Relaxed crystal structures

Ca2SeBr2 (P-3m1), relaxed in r2SCAN+rVV10:
{"group": "P-3m1", "cell": {"a": 4.202, "c": 9.66}, "sites": [["Ca", "2d", "1/3", "2/3", 0.1768], ["Se", "1a", 0, 0, 0], ["Br", "2d", "1/3", "2/3", 0.6618]]}

Ca2LuTaO6 (P21/c), relaxed in r2SCAN+rVV10:
{"group": "P2_1/n", "cell": {"a": 5.537, "b": 5.751, "c": 7.96, "beta": 90.03}, "sites": [["Ca", "4e", 0.9856, 0.0541, 0.2477], ["Lu", "2c", 0, 0.5, 0], ["Ta", "2b", 0.5, 0, 0], ["O", "4e", 0.109, 0.4566, 0.2634], ["O", "4e", 0.6826, 0.2872, 0.0617], ["O", "4e", 0.2093, 0.1873, 0.9463]]}

TlCa2TaO6 (P21/c), relaxed in r2SCAN+rVV10:
{"group": "P2_1/n", "cell": {"a": 5.54, "b": 5.804, "c": 7.993, "beta": 89.53}, "sites": [["Ca", "4e", 0.9836, 0.0589, 0.2451], ["Tl", "2c", 0, 0.5, 0], ["Ta", "2b", 0.5, 0, 0], ["O", "4e", 0.118, 0.4469, 0.2673], ["O", "4e", 0.6737, 0.284, 0.0699], ["O", "4e", 0.2073, 0.1804, 0.9467]]}

Ca2HgWO6 (P21/c), relaxed in r2SCAN+rVV10:
{"group": "P2_1/n", "cell": {"a": 5.49, "b": 5.83, "c": 8.041, "beta": 88.73}, "sites": [["Ca", "4e", 0.98, 0.06, 0.2394], ["Hg", "2c", 0, 0.5, 0], ["W", "2b", 0.5, 0, 0], ["O", "4e", 0.1271, 0.4298, 0.2816], ["O", "4e", 0.6588, 0.2683, 0.0847], ["O", "4e", 0.2119, 0.1737, 0.953]]}

CaTaO2N (Pna21), relaxed in r2SCAN+rVV10:
{"group": "Pna2_1", "cell": {"a": 5.634, "b": 5.534, "c": 7.792}, "sites": [["Ca", "4a", 0.0414, 0.9866, 0.25], ["Ta", "4a", -0.0005, 0.5164, -0.0038], ["O", "4a", 0.4762, 0.0925, 0.2386], ["N", "4a", 0.2875, 0.7127, 0.0352], ["O", "4a", 0.7184, 0.2849, 0.9376]]}

Ca2PbHfO6 (P21/c), relaxed in r2SCAN+rVV10:
{"group": "P2_1/n", "cell": {"a": 5.582, "b": 5.805, "c": 8.037, "beta": 89.79}, "sites": [["Ca", "4e", 0.9847, 0.0564, 0.2478], ["Pb", "2c", 0, 0.5, 0], ["Hf", "2b", 0.5, 0, 0], ["O", "4e", 0.1154, 0.4518, 0.2558], ["O", "4e", 0.6878, 0.296, 0.0635], ["O", "4e", 0.1987, 0.1914, 0.9426]]}
